Relaxed structures from a DFT study of Cl on Se's site in free-standing monolayer GaSe

They can include metastable forms and reference structures, such as a clean host or a free molecule. Learned potentials proposed many of the starting structures, and made any amorphous part.

A slab (ClGa72Se71, charge -2, net moment 1 μB), relaxed in r2SCAN+rVV10:
144
Lattice="22.5035 0 0 -11.2517 19.4886 0 0 0 21" pbc="T T F"
Se 0.129 2.15 7.913
Se -1.877 5.436 8.144
Se -9.323 18.36 8.12
Se 9.354 18.397 8.15
Se 3.799 2.155 8.186
Se 7.528 2.159 8.213
Se 18.751 2.158 8.161
Se 1.877 5.425 8.199
Se 5.636 5.416 8.208
Se 9.387 5.414 8.242
Se -3.756 8.643 8.249
Se -0.009 8.678 8.241
Se 3.749 8.667 8.223
Se 7.505 8.666 8.24
Se 1.877 11.915 8.235
Se 5.629 11.914 8.247
Se -7.5 15.145 8.241
Se -3.744 15.147 8.243
Se 0.005 15.156 8.24
Se 3.754 15.159 8.243
Se -5.598 18.386 8.223
Se -1.859 18.4 8.235
Se 11.272 2.168 8.257
Se 15.029 2.181 8.257
Se 13.137 5.408 8.274
Se 16.883 5.41 8.308
Se 11.258 8.661 8.26
Se 15.009 8.658 8.278
Se -5.628 11.897 8.267
Se -1.877 11.903 8.255
Se 9.378 11.913 8.256
Se 13.128 11.908 8.262
Se 7.511 15.166 8.252
Se 11.253 15.158 8.261
Se 1.887 18.409 8.255
Se 5.614 18.405 8.264
Ga 0.033 0.059 9.198
Ga -1.699 3.163 9.322
Ga 1.851 3.208 9.274
Ga -7.51 19.469 9.335
Ga 15.012 0.042 9.417
Ga 18.778 0.042 9.36
Ga 5.645 3.243 9.361
Ga 9.388 3.241 9.394
Ga 13.175 3.228 9.422
Ga -0.045 6.472 9.355
Ga 3.742 6.487 9.365
Ga 7.499 6.492 9.386
Ga 11.263 6.489 9.414
Ga 15.017 6.489 9.445
Ga -5.59 9.72 9.426
Ga -1.91 9.719 9.409
Ga 1.864 9.743 9.389
Ga 5.617 9.743 9.392
Ga 9.379 9.747 9.407
Ga 13.138 9.744 9.422
Ga -7.495 12.999 9.415
Ga -3.751 12.983 9.409
Ga -0.002 12.989 9.399
Ga 3.747 12.999 9.399
Ga 7.502 13.014 9.408
Ga 11.255 13.002 9.418
Ga -5.631 16.224 9.393
Ga -1.871 16.235 9.396
Ga 1.881 16.243 9.401
Ga 5.636 16.245 9.408
Ga -9.393 16.279 9.412
Ga 9.41 16.306 9.419
Ga -3.739 19.484 9.38
Ga 0.013 19.486 9.404
Ga 17.017 3.262 9.492
Ga 18.807 6.39 9.479
Ga 19.596 3.847 11.301
Ga 11.265 18.754 11.473
Ga 1.81 3.195 11.715
Ga 18.779 0.07 11.801
Ga 5.613 3.241 11.788
Ga 9.359 3.24 11.823
Ga -0.07 6.452 11.792
Ga 3.718 6.466 11.794
Ga 7.484 6.487 11.817
Ga 11.248 6.489 11.844
Ga -1.901 9.731 11.847
Ga 1.856 9.736 11.817
Ga 5.605 9.73 11.822
Ga 9.371 9.745 11.837
Ga -7.499 13.007 11.844
Ga -3.752 12.99 11.842
Ga -0.002 12.991 11.829
Ga 3.742 12.995 11.831
Ga 7.491 13.005 11.84
Ga 11.249 13.002 11.848
Ga -5.637 16.231 11.826
Ga -1.876 16.237 11.827
Ga 1.873 16.236 11.831
Ga 5.629 16.247 11.837
Ga -9.387 16.268 11.838
Ga 9.385 16.29 11.846
Ga -7.525 19.478 11.772
Ga -3.753 19.484 11.811
Ga 0.002 19.483 11.836
Ga 15 0.02 11.853
Ga 13.131 3.227 11.858
Ga 16.866 3.211 11.908
Ga -3.73 6.516 11.898
Ga 15.001 6.495 11.872
Ga -5.606 9.746 11.861
Ga 13.131 9.748 11.852
Cl 0.135 2.119 12.709
Se 3.725 2.167 12.896
Se 1.844 5.357 12.9
Se -5.634 18.413 12.949
Se 7.478 2.161 12.97
Se 11.22 2.161 12.992
Se 18.766 2.151 13.026
Se -1.858 5.417 13.03
Se 5.607 5.402 12.959
Se 9.356 5.408 12.983
Se 13.105 5.407 13.012
Se 16.857 5.424 13.026
Se 0.001 8.644 12.959
Se 3.732 8.633 12.967
Se 7.487 8.653 12.98
Se 11.241 8.661 12.999
Se 14.997 8.676 13.016
Se -5.632 11.925 13.003
Se -1.868 11.916 12.992
Se 1.873 11.903 12.985
Se 5.614 11.895 12.983
Se 9.366 11.907 12.996
Se 13.124 11.917 13.004
Se 7.486 15.149 13.007
Se -7.487 15.152 13.009
Se -3.749 15.164 12.988
Se -0.003 15.155 12.989
Se 3.745 15.154 12.993
Se 11.249 15.161 12.999
Se -9.343 18.423 13.007
Se -1.884 18.403 12.983
Se 1.867 18.391 12.995
Se 5.641 18.414 12.961
Se 9.368 18.451 13
Se 14.924 2.133 13.087
Se -3.761 8.735 13.083

A slab (ClGa72Se71, charge -2, net moment 1 μB), relaxed in r2SCAN+rVV10:
144
Lattice="22.5035 0 0 -11.2517 19.4886 0 0 0 21" pbc="T T F"
Se -0.06 2.137 7.419
Se 3.746 2.145 7.445
Se -9.319 18.377 7.375
Se 9.34 18.4 7.409
Se 7.485 2.167 7.52
Se 11.241 2.169 7.526
Se 14.997 2.171 7.515
Se 1.844 5.395 7.538
Se 5.594 5.406 7.535
Se 9.357 5.411 7.529
Se 13.121 5.414 7.532
Se 16.886 5.42 7.524
Se -3.73 8.635 7.543
Se 7.484 8.653 7.535
Se 11.241 8.657 7.524
Se 15.004 8.657 7.525
Se -5.607 11.889 7.506
Se -1.86 11.891 7.532
Se 1.883 11.901 7.532
Se 5.625 11.902 7.534
Se 9.368 11.906 7.515
Se 13.126 11.903 7.501
Se -7.477 15.133 7.479
Se -3.727 15.142 7.501
Se 0.015 15.152 7.52
Se 3.758 15.157 7.516
Se 7.503 15.158 7.514
Se 11.252 15.16 7.48
Se -5.599 18.393 7.481
Se -1.858 18.402 7.506
Se 1.886 18.41 7.523
Se 5.626 18.415 7.502
Se 18.78 2.197 7.6
Se 0.003 8.638 7.553
Se 3.738 8.64 7.556
Se -1.853 5.335 7.677
Ga -5.614 16.238 8.641
Ga -9.36 16.271 8.604
Ga 9.388 16.299 8.636
Ga -11.227 19.442 8.597
Ga -7.513 19.482 8.623
Ga 11.258 -0.001 8.676
Ga 15.024 0.009 8.679
Ga 18.777 0.003 8.667
Ga 1.813 3.17 8.678
Ga 5.561 3.218 8.67
Ga 9.352 3.239 8.683
Ga 13.128 3.24 8.682
Ga 16.882 3.249 8.692
Ga -3.734 6.463 8.726
Ga 3.697 6.454 8.723
Ga 7.464 6.478 8.689
Ga 11.237 6.489 8.682
Ga 15.016 6.486 8.684
Ga -5.607 9.727 8.678
Ga -1.859 9.722 8.706
Ga 1.866 9.732 8.706
Ga 5.605 9.734 8.7
Ga 9.361 9.744 8.68
Ga 13.125 9.744 8.671
Ga -7.488 12.984 8.65
Ga -3.738 12.982 8.669
Ga 0.011 12.986 8.685
Ga 3.753 12.997 8.685
Ga 7.5 13.007 8.68
Ga 11.251 13.01 8.651
Ga -1.865 16.239 8.667
Ga 1.889 16.243 8.677
Ga 5.635 16.261 8.668
Ga -3.749 19.481 8.658
Ga 0.012 6.472 8.771
Ga -1.764 3.135 8.943
Ga 0.267 0.333 11.02
Ga 1.293 2.786 11.045
Ga -9.364 16.285 11.038
Ga 3.746 0.006 11.069
Ga 11.263 0.002 11.107
Ga 15.047 0.017 11.113
Ga 18.834 0.07 11.099
Ga 5.468 3.207 11.104
Ga 9.325 3.237 11.113
Ga 13.126 3.24 11.114
Ga 16.914 3.254 11.114
Ga -3.739 6.481 11.149
Ga 7.445 6.47 11.12
Ga 11.229 6.489 11.113
Ga 15.01 6.49 11.117
Ga -5.615 9.744 11.109
Ga -1.858 9.732 11.14
Ga 1.875 9.746 11.139
Ga 5.6 9.735 11.131
Ga 9.357 9.749 11.111
Ga 13.12 9.753 11.101
Ga -7.493 12.997 11.08
Ga -3.742 12.993 11.1
Ga 0.014 12.996 11.117
Ga 3.764 13.013 11.116
Ga 7.519 13.045 11.11
Ga 11.248 13.028 11.081
Ga -5.619 16.244 11.072
Ga -1.866 16.247 11.099
Ga 1.898 16.252 11.108
Ga 5.658 16.285 11.099
Ga 9.446 16.413 11.068
Ga -3.753 19.486 11.088
Ga 3.626 6.395 11.157
Ga 0.03 6.479 11.204
Ga -1.406 3.204 11.527
Se 3.576 2.14 12.203
Se 7.431 2.158 12.239
Se 18.769 2.206 12.239
Se 13.123 11.928 12.239
Se -7.497 15.158 12.213
Se -3.744 15.162 12.246
Se 7.564 15.236 12.226
Se 11.268 15.199 12.207
Se -9.337 18.386 12.231
Se -5.615 18.398 12.227
Se 9.55 18.594 12.177
Se 11.227 2.167 12.261
Se 15.001 2.176 12.271
Se 1.811 5.257 12.274
Se 5.581 5.378 12.268
Se 9.349 5.408 12.268
Se 13.112 5.416 12.263
Se 16.86 5.42 12.295
Se 3.735 8.633 12.277
Se -3.76 8.68 12.285
Se 0.016 8.697 12.318
Se 7.489 8.653 12.271
Se 11.241 8.666 12.26
Se 14.993 8.673 12.258
Se -5.625 11.918 12.254
Se -1.87 11.924 12.269
Se 1.894 11.933 12.278
Se 5.643 11.933 12.266
Se 9.385 11.927 12.254
Se 0.014 15.171 12.26
Se 3.781 15.183 12.262
Se -1.867 18.409 12.256
Se 1.898 18.418 12.258
Se 5.68 18.434 12.255
Se -1.886 5.512 12.366
Cl -0.725 2.458 13.625

A slab (ClGa72Se71, charge +1), relaxed in HSE06:
144
Lattice="22.6561 0 0 -11.328 19.6207 0 0 0 21" pbc="T T F"
Se -0.004 2.183 8.111
Se 3.797 2.175 8.096
Se 7.556 2.183 8.133
Se 11.326 2.182 8.137
Se 15.095 2.183 8.132
Se 18.854 2.176 8.093
Se -1.897 5.475 8.093
Se 1.893 5.474 8.095
Se 5.668 5.455 8.135
Se 9.441 5.453 8.137
Se 13.212 5.453 8.136
Se 16.984 5.455 8.133
Se -3.783 8.727 8.132
Se -0.002 8.73 8.127
Se 3.779 8.726 8.133
Se 7.553 8.723 8.136
Se 11.326 8.722 8.139
Se 15.1 8.723 8.136
Se -5.667 11.992 8.137
Se -1.891 11.994 8.133
Se 1.887 11.994 8.133
Se 5.663 11.991 8.137
Se 9.438 11.989 8.136
Se 13.214 11.989 8.137
Se -7.552 15.256 8.133
Se -3.776 15.26 8.134
Se -0.002 15.262 8.135
Se 3.773 15.26 8.133
Se 7.548 15.256 8.133
Se 11.326 15.255 8.135
Se -9.425 18.516 8.096
Se -5.658 18.528 8.128
Se -1.888 18.532 8.134
Se 1.884 18.531 8.133
Se 5.655 18.528 8.127
Se 9.422 18.515 8.095
Ga 1.909 3.285 9.181
Ga 20.739 3.287 9.182
Ga 11.326 19.595 9.181
Ga 7.558 0.001 9.285
Ga 11.326 0.002 9.29
Ga 15.094 0.001 9.284
Ga 5.676 3.276 9.278
Ga 9.443 3.276 9.292
Ga 13.208 3.276 9.291
Ga 16.975 3.275 9.276
Ga 7.561 6.548 9.291
Ga 11.326 6.544 9.294
Ga 15.092 6.547 9.29
Ga -0.003 6.55 9.255
Ga 3.785 6.552 9.278
Ga 18.867 6.552 9.276
Ga -1.894 9.818 9.284
Ga 1.89 9.818 9.284
Ga 5.669 9.814 9.291
Ga 9.44 9.81 9.294
Ga 13.212 9.81 9.294
Ga 16.983 9.815 9.291
Ga -3.778 13.081 9.29
Ga -0.002 13.083 9.289
Ga 3.774 13.082 9.29
Ga 7.551 13.075 9.291
Ga 11.326 13.069 9.291
Ga 15.101 13.075 9.292
Ga -5.662 16.345 9.285
Ga 5.658 16.345 9.284
Ga 9.435 16.337 9.278
Ga 13.217 16.338 9.278
Ga -1.889 16.351 9.289
Ga 1.885 16.351 9.289
Ga -7.545 19.617 9.257
Ga 7.542 19.619 9.255
Ga 2.061 3.372 11.629
Ga 20.586 3.376 11.629
Ga 11.327 19.42 11.629
Ga 7.555 0.001 11.741
Ga 11.327 0.002 11.747
Ga 15.098 0.001 11.74
Ga 18.872 -0.001 11.711
Ga 5.682 3.279 11.739
Ga 9.442 3.276 11.749
Ga 13.209 3.276 11.749
Ga 16.968 3.279 11.738
Ga -0.003 6.548 11.711
Ga 7.561 6.548 11.748
Ga 15.091 6.548 11.747
Ga 3.791 6.555 11.739
Ga 18.86 6.556 11.738
Ga -1.892 9.815 11.74
Ga 1.888 9.815 11.74
Ga 5.669 9.813 11.749
Ga 16.983 9.814 11.749
Ga -3.778 13.081 11.747
Ga -0.002 13.082 11.746
Ga 3.775 13.082 11.747
Ga 7.552 13.075 11.749
Ga 11.326 13.069 11.748
Ga 15.1 13.075 11.749
Ga -5.663 16.348 11.741
Ga 5.66 16.348 11.74
Ga 9.435 16.33 11.739
Ga 13.218 16.33 11.739
Ga -1.889 16.351 11.746
Ga 1.886 16.352 11.746
Ga -7.547 19.618 11.713
Ga 11.326 6.544 11.751
Ga 9.44 9.81 11.751
Ga 13.212 9.81 11.751
Cl -0.001 2.181 12.538
Se 3.755 2.177 12.89
Se 7.545 2.181 12.9
Se 11.326 2.181 12.904
Se 15.106 2.181 12.9
Se 18.895 2.178 12.89
Se -1.878 5.438 12.89
Se 1.874 5.436 12.889
Se 5.661 5.451 12.896
Se 9.438 5.452 12.907
Se 13.214 5.452 12.907
Se 16.991 5.451 12.896
Se -3.776 8.718 12.9
Se -0.002 8.706 12.885
Se 3.771 8.718 12.9
Se 7.55 8.722 12.907
Se 11.326 8.722 12.907
Se 15.102 8.721 12.907
Se -5.666 11.992 12.904
Se -1.889 11.988 12.9
Se 1.886 11.988 12.9
Se 5.662 11.992 12.903
Se 9.438 11.992 12.907
Se 13.214 11.991 12.907
Se -7.556 15.266 12.9
Se -3.78 15.264 12.901
Se -0.001 15.262 12.9
Se 3.777 15.264 12.9
Se 7.552 15.266 12.9
Se 11.326 15.263 12.896
Se -5.678 18.539 12.888
Se -1.893 18.533 12.901
Se 1.89 18.533 12.901
Se 5.676 18.54 12.886
Se -9.448 18.55 12.89
Se 9.445 18.551 12.89

A slab (ClGa72Se71, net moment 1 μB), relaxed in HSE06:
144
Lattice="22.6561 0 0 -11.328 19.6207 0 0 0 21" pbc="T T F"
Se 3.802 2.148 7.979
Se -0.022 2.194 7.976
Se 7.557 2.174 8.026
Se 11.328 2.178 8.025
Se 15.101 2.183 8.028
Se 5.658 5.442 8.021
Se 1.871 5.475 7.982
Se 9.432 5.451 8.025
Se 13.205 5.455 8.026
Se 16.976 5.46 8.025
Se -3.781 8.722 8.028
Se -0.006 8.718 8.027
Se 3.774 8.714 8.033
Se 7.545 8.721 8.032
Se 11.319 8.726 8.027
Se 15.094 8.728 8.027
Se -5.663 11.993 8.025
Se -1.883 11.984 8.033
Se 1.893 11.985 8.031
Se 5.666 11.989 8.038
Se 9.436 11.997 8.032
Se 13.212 11.998 8.026
Se -7.545 15.26 8.027
Se -3.763 15.252 8.026
Se 0.01 15.255 8.03
Se 3.783 15.26 8.031
Se 7.557 15.267 8.034
Se 11.332 15.271 8.023
Se -9.401 18.526 7.983
Se -5.644 18.519 8.027
Se -1.874 18.524 8.026
Se 1.897 18.53 8.033
Se 5.664 18.538 8.027
Se 9.412 18.535 7.986
Se 18.886 2.204 8.072
Se -1.905 5.433 8.071
Ga 1.901 3.264 9.083
Ga -11.316 19.617 9.087
Ga 11.336 -0.001 9.181
Ga 15.108 0.004 9.186
Ga 18.878 0.004 9.182
Ga -1.859 3.254 9.223
Ga 5.658 3.26 9.168
Ga 9.44 3.27 9.178
Ga 13.209 3.274 9.178
Ga 16.971 3.288 9.188
Ga -0.003 6.541 9.18
Ga 3.761 6.524 9.172
Ga 7.542 6.537 9.178
Ga 11.316 6.545 9.179
Ga 15.089 6.549 9.18
Ga 18.854 6.55 9.189
Ga -1.889 9.805 9.186
Ga 1.885 9.804 9.183
Ga 5.657 9.807 9.189
Ga 9.432 9.815 9.183
Ga 13.206 9.819 9.179
Ga 16.986 9.815 9.179
Ga -7.552 13.081 9.179
Ga -3.771 13.075 9.182
Ga 0.006 13.075 9.184
Ga 3.778 13.08 9.187
Ga 7.552 13.089 9.189
Ga 11.326 13.091 9.179
Ga -5.65 16.341 9.179
Ga -1.878 16.345 9.181
Ga 1.896 16.348 9.184
Ga -9.434 16.362 9.17
Ga 5.668 16.357 9.184
Ga 9.447 16.372 9.173
Ga -7.537 19.613 9.174
Ga -3.76 19.614 9.178
Ga 0.174 0.068 11.541
Ga 1.919 3.084 11.537
Ga 11.341 -0.002 11.638
Ga 15.119 0.004 11.643
Ga 18.908 0.014 11.636
Ga 5.661 3.258 11.628
Ga 9.438 3.269 11.634
Ga 13.199 3.274 11.635
Ga 16.94 3.293 11.641
Ga 0.003 6.508 11.634
Ga 3.734 6.478 11.629
Ga 7.537 6.535 11.635
Ga 11.311 6.546 11.635
Ga 15.08 6.554 11.636
Ga 18.835 6.574 11.641
Ga -1.884 9.795 11.643
Ga 1.886 9.795 11.639
Ga 5.651 9.796 11.645
Ga 9.429 9.817 11.639
Ga 13.202 9.822 11.635
Ga 16.98 9.823 11.635
Ga -7.552 13.084 11.634
Ga -3.768 13.071 11.638
Ga 0.009 13.072 11.641
Ga 3.78 13.078 11.643
Ga 7.557 13.099 11.646
Ga 11.325 13.096 11.636
Ga -5.645 16.336 11.634
Ga -1.874 16.343 11.638
Ga 1.9 16.347 11.641
Ga -9.431 16.36 11.63
Ga 5.676 16.36 11.64
Ga 9.472 16.417 11.63
Ga -7.514 19.6 11.636
Ga -3.753 19.612 11.633
Ga 20.654 3.335 11.696
Se 1.852 5.307 12.73
Se 9.544 18.632 12.732
Se 3.795 2.146 12.804
Se 7.555 2.172 12.782
Se 11.321 2.179 12.791
Se 15.077 2.185 12.798
Se 18.808 2.193 12.806
Se 5.648 5.433 12.781
Se 9.427 5.449 12.787
Se -1.934 5.505 12.805
Se 13.198 5.456 12.788
Se 16.961 5.468 12.801
Se -3.794 8.741 12.798
Se 0.005 8.692 12.791
Se 3.759 8.678 12.781
Se 7.545 8.715 12.792
Se 11.318 8.726 12.789
Se 15.09 8.734 12.788
Se -5.666 11.997 12.791
Se -1.879 11.978 12.791
Se 1.894 11.978 12.793
Se 5.667 11.988 12.792
Se 9.441 12 12.792
Se 13.211 12.002 12.788
Se -3.76 15.249 12.791
Se -7.544 15.263 12.783
Se 0.013 15.253 12.792
Se 3.79 15.261 12.793
Se 7.58 15.296 12.782
Se 11.335 15.283 12.782
Se -9.401 18.534 12.805
Se -5.631 18.512 12.788
Se -1.87 18.523 12.791
Se 1.903 18.529 12.791
Se 5.69 18.541 12.792
Cl -0.341 2.37 13.024

A slab (ClGa72Se71, net moment 1 μB), relaxed in HSE06:
144
Lattice="22.6561 0 0 -11.328 19.6207 0 0 0 21" pbc="T T F"
Se 3.793 2.164 8.095
Se 7.551 2.183 8.146
Se 11.328 2.179 8.139
Se 15.106 2.184 8.147
Se 18.863 2.162 8.091
Se 13.216 5.45 8.14
Se -1.881 5.475 8.091
Se 1.883 5.473 8.095
Se 5.666 5.451 8.133
Se 9.44 5.45 8.139
Se 16.99 5.451 8.132
Se -3.778 8.717 8.147
Se 0 8.729 8.14
Se 3.779 8.718 8.146
Se 7.552 8.72 8.14
Se 11.328 8.72 8.139
Se 15.104 8.72 8.139
Se -5.663 11.991 8.139
Se -1.889 11.993 8.14
Se 1.89 11.993 8.14
Se 5.663 11.991 8.139
Se 9.44 11.991 8.14
Se 13.216 11.991 8.14
Se -7.555 15.26 8.146
Se -3.774 15.258 8.14
Se 0 15.26 8.144
Se 3.775 15.258 8.14
Se 7.556 15.26 8.147
Se 11.328 15.258 8.133
Se -9.418 18.525 8.095
Se -5.656 18.526 8.14
Se -1.885 18.531 8.14
Se 1.886 18.531 8.14
Se 5.656 18.526 8.14
Se 9.418 18.525 8.095
Se -0.002 2.181 8.155
Ga 1.926 3.292 9.219
Ga 20.725 3.295 9.219
Ga 11.327 19.578 9.221
Ga 3.778 -0.001 9.27
Ga 7.558 0 9.293
Ga 11.328 0.001 9.295
Ga 15.099 0.001 9.293
Ga 18.878 0 9.269
Ga 5.65 3.274 9.287
Ga 9.443 3.271 9.295
Ga 13.214 3.27 9.295
Ga 17.01 3.274 9.287
Ga -0.001 6.543 9.269
Ga 3.772 6.526 9.288
Ga 7.554 6.541 9.291
Ga 11.328 6.54 9.292
Ga 15.103 6.541 9.291
Ga 18.885 6.523 9.288
Ga -5.665 9.813 9.295
Ga -1.892 9.814 9.293
Ga 1.891 9.815 9.294
Ga 5.666 9.813 9.295
Ga 9.44 9.81 9.293
Ga 13.216 9.81 9.292
Ga -7.551 13.078 9.295
Ga -3.776 13.08 9.295
Ga 0 13.079 9.295
Ga 3.777 13.08 9.295
Ga 7.551 13.078 9.295
Ga 11.328 13.079 9.291
Ga -5.662 16.346 9.293
Ga 5.662 16.346 9.294
Ga -1.889 16.351 9.295
Ga 1.89 16.351 9.296
Ga 9.452 16.362 9.287
Ga 13.206 16.362 9.287
Ga 20.592 3.372 11.65
Ga 3.773 0.002 11.729
Ga 7.556 0.001 11.747
Ga 15.101 0.003 11.748
Ga 18.885 0.003 11.729
Ga 5.663 3.272 11.744
Ga 16.996 3.272 11.744
Ga 2.053 3.363 11.655
Ga -0.001 6.534 11.729
Ga 3.776 6.536 11.745
Ga 7.554 6.541 11.748
Ga 11.328 6.541 11.749
Ga 15.103 6.541 11.748
Ga 18.88 6.536 11.744
Ga -1.891 9.812 11.748
Ga 1.891 9.812 11.748
Ga 9.441 9.81 11.749
Ga 13.216 9.81 11.749
Ga 11.328 13.078 11.748
Ga -5.663 16.347 11.747
Ga 5.664 16.347 11.748
Ga -9.442 16.351 11.744
Ga 9.444 16.352 11.744
Ga 11.33 19.427 11.654
Ga 11.329 0.001 11.752
Ga 9.446 3.269 11.751
Ga 13.211 3.269 11.751
Ga -5.665 9.816 11.751
Ga 5.665 9.815 11.751
Ga -7.548 13.076 11.751
Ga -3.777 13.08 11.752
Ga 0 13.079 11.752
Ga 3.777 13.08 11.753
Ga 7.549 13.077 11.751
Ga -1.889 16.351 11.752
Ga 1.89 16.351 11.752
Cl 0.011 2.177 12.605
Se 3.768 2.178 12.905
Se 7.554 2.181 12.897
Se 11.328 2.179 12.909
Se 15.102 2.182 12.898
Se 18.889 2.178 12.905
Se -1.882 5.444 12.905
Se 1.881 5.442 12.904
Se 5.661 5.448 12.899
Se 16.995 5.448 12.899
Se 9.44 5.451 12.902
Se 13.216 5.451 12.902
Se -3.778 8.721 12.897
Se 0 8.709 12.89
Se 3.778 8.72 12.898
Se 7.553 8.72 12.902
Se 11.328 8.72 12.903
Se 15.104 8.72 12.902
Se -5.663 11.991 12.909
Se -1.888 11.988 12.905
Se 1.888 11.988 12.905
Se 5.664 11.991 12.909
Se 9.441 11.99 12.902
Se 13.216 11.99 12.902
Se -7.552 15.258 12.898
Se -3.777 15.262 12.905
Se 0 15.26 12.902
Se 3.778 15.262 12.905
Se 7.553 15.259 12.898
Se 11.329 15.264 12.899
Se -9.441 18.539 12.905
Se -5.672 18.535 12.89
Se -1.889 18.531 12.905
Se 1.89 18.531 12.905
Se 5.673 18.536 12.89
Se 9.444 18.54 12.904

A slab (ClGa72Se71, charge -1), relaxed in HSE06:
144
Lattice="22.6561 0 0 -11.328 19.6207 0 0 0 21" pbc="T T F"
Se 0.132 2.104 7.935
Se 3.839 2.166 8.139
Se 18.867 2.177 8.135
Se -1.892 5.463 8.135
Se -9.396 18.483 8.139
Se 7.584 2.176 8.181
Se 11.347 2.184 8.22
Se 15.123 2.196 8.228
Se 13.227 5.446 8.243
Se 1.885 5.455 8.176
Se 5.675 5.453 8.183
Se 9.451 5.452 8.209
Se -3.781 8.697 8.228
Se -0.009 8.73 8.214
Se 3.773 8.719 8.197
Se 7.555 8.722 8.205
Se 11.335 8.717 8.221
Se 15.113 8.713 8.243
Se -5.658 11.973 8.221
Se -1.886 11.979 8.221
Se 1.889 11.991 8.2
Se 5.664 11.991 8.207
Se 9.44 11.988 8.206
Se 13.22 11.981 8.21
Se -7.532 15.236 8.182
Se -3.761 15.246 8.199
Se 11.331 15.25 8.184
Se 0.007 15.257 8.204
Se 3.776 15.26 8.2
Se 7.551 15.264 8.198
Se -5.63 18.511 8.17
Se -1.868 18.525 8.199
Se 1.899 18.535 8.221
Se 5.652 18.534 8.215
Se 9.434 18.531 8.176
Se 16.997 5.447 8.284
Ga 0.041 0.029 9.205
Ga 1.883 3.221 9.204
Ga 18.874 0.056 9.328
Ga -1.733 3.18 9.308
Ga 5.695 3.267 9.321
Ga -0.051 6.518 9.328
Ga 3.77 6.529 9.332
Ga 7.557 6.538 9.35
Ga -9.421 16.326 9.322
Ga -5.65 16.336 9.336
Ga 9.447 16.362 9.333
Ga -7.527 19.606 9.29
Ga -3.756 19.617 9.335
Ga 11.342 0.002 9.363
Ga 15.11 0.041 9.375
Ga 9.458 3.267 9.355
Ga 13.254 3.254 9.386
Ga 11.34 6.534 9.375
Ga 15.114 6.535 9.412
Ga -5.631 9.786 9.386
Ga -1.921 9.785 9.375
Ga 1.876 9.808 9.353
Ga 5.658 9.806 9.353
Ga 9.444 9.808 9.361
Ga 13.228 9.804 9.376
Ga -7.54 13.067 9.357
Ga -3.771 13.067 9.363
Ga 0 13.075 9.358
Ga 3.77 13.084 9.355
Ga 7.553 13.088 9.353
Ga 11.333 13.078 9.351
Ga -1.878 16.345 9.352
Ga 1.893 16.354 9.358
Ga 5.66 16.363 9.354
Ga 17.107 3.284 9.456
Ga 18.926 6.435 9.455
Ga 19.695 3.889 11.297
Ga 1.948 3.27 11.667
Ga -11.298 19.569 11.668
Ga -7.537 19.612 11.746
Ga 11.33 0 11.819
Ga 15.099 0.023 11.838
Ga 18.867 0.088 11.788
Ga 5.679 3.27 11.775
Ga 9.433 3.268 11.81
Ga 13.21 3.255 11.845
Ga -0.083 6.508 11.787
Ga 3.756 6.519 11.788
Ga 7.545 6.538 11.805
Ga 11.325 6.537 11.83
Ga -5.653 9.823 11.846
Ga -1.911 9.803 11.838
Ga 1.87 9.807 11.806
Ga 5.652 9.802 11.809
Ga 9.438 9.812 11.816
Ga 13.217 9.815 11.831
Ga -7.553 13.088 11.811
Ga -3.775 13.079 11.82
Ga 0.001 13.081 11.813
Ga 3.769 13.084 11.81
Ga 7.553 13.095 11.809
Ga 11.327 13.088 11.807
Ga -9.433 16.338 11.776
Ga -5.659 16.347 11.792
Ga -1.884 16.348 11.808
Ga 1.888 16.35 11.814
Ga 5.658 16.368 11.806
Ga 9.449 16.379 11.789
Ga -3.77 19.619 11.792
Ga 16.958 3.243 11.902
Ga 15.096 6.545 11.864
Ga -3.77 6.583 11.902
Cl 0.177 2.078 12.718
Se 3.773 2.173 12.893
Se 1.854 5.386 12.893
Se 5.652 5.439 12.944
Se 0.005 8.707 12.949
Se 3.762 8.697 12.95
Se 11.331 15.277 12.945
Se -9.435 18.537 12.894
Se -5.668 18.534 12.931
Se 5.677 18.533 12.95
Se 9.479 18.592 12.894
Se 7.538 2.174 12.951
Se 11.295 2.176 12.977
Se 18.862 2.162 13.026
Se 9.422 5.448 12.968
Se 13.19 5.447 12.996
Se -1.881 5.474 13.025
Se 16.962 5.468 13.019
Se 7.544 8.718 12.961
Se 11.318 8.726 12.977
Se 15.094 8.744 12.997
Se -5.676 12.022 12.978
Se -1.88 12.004 12.972
Se 1.891 11.988 12.965
Se 5.664 11.991 12.955
Se 9.438 11.999 12.962
Se 13.209 12.008 12.969
Se -7.553 15.276 12.952
Se -3.778 15.269 12.96
Se 0 15.261 12.966
Se 3.779 15.259 12.965
Se 7.565 15.284 12.951
Se -1.896 18.528 12.959
Se 1.88 18.518 12.972
Se 15.017 2.15 13.065
Se -3.793 8.811 13.064
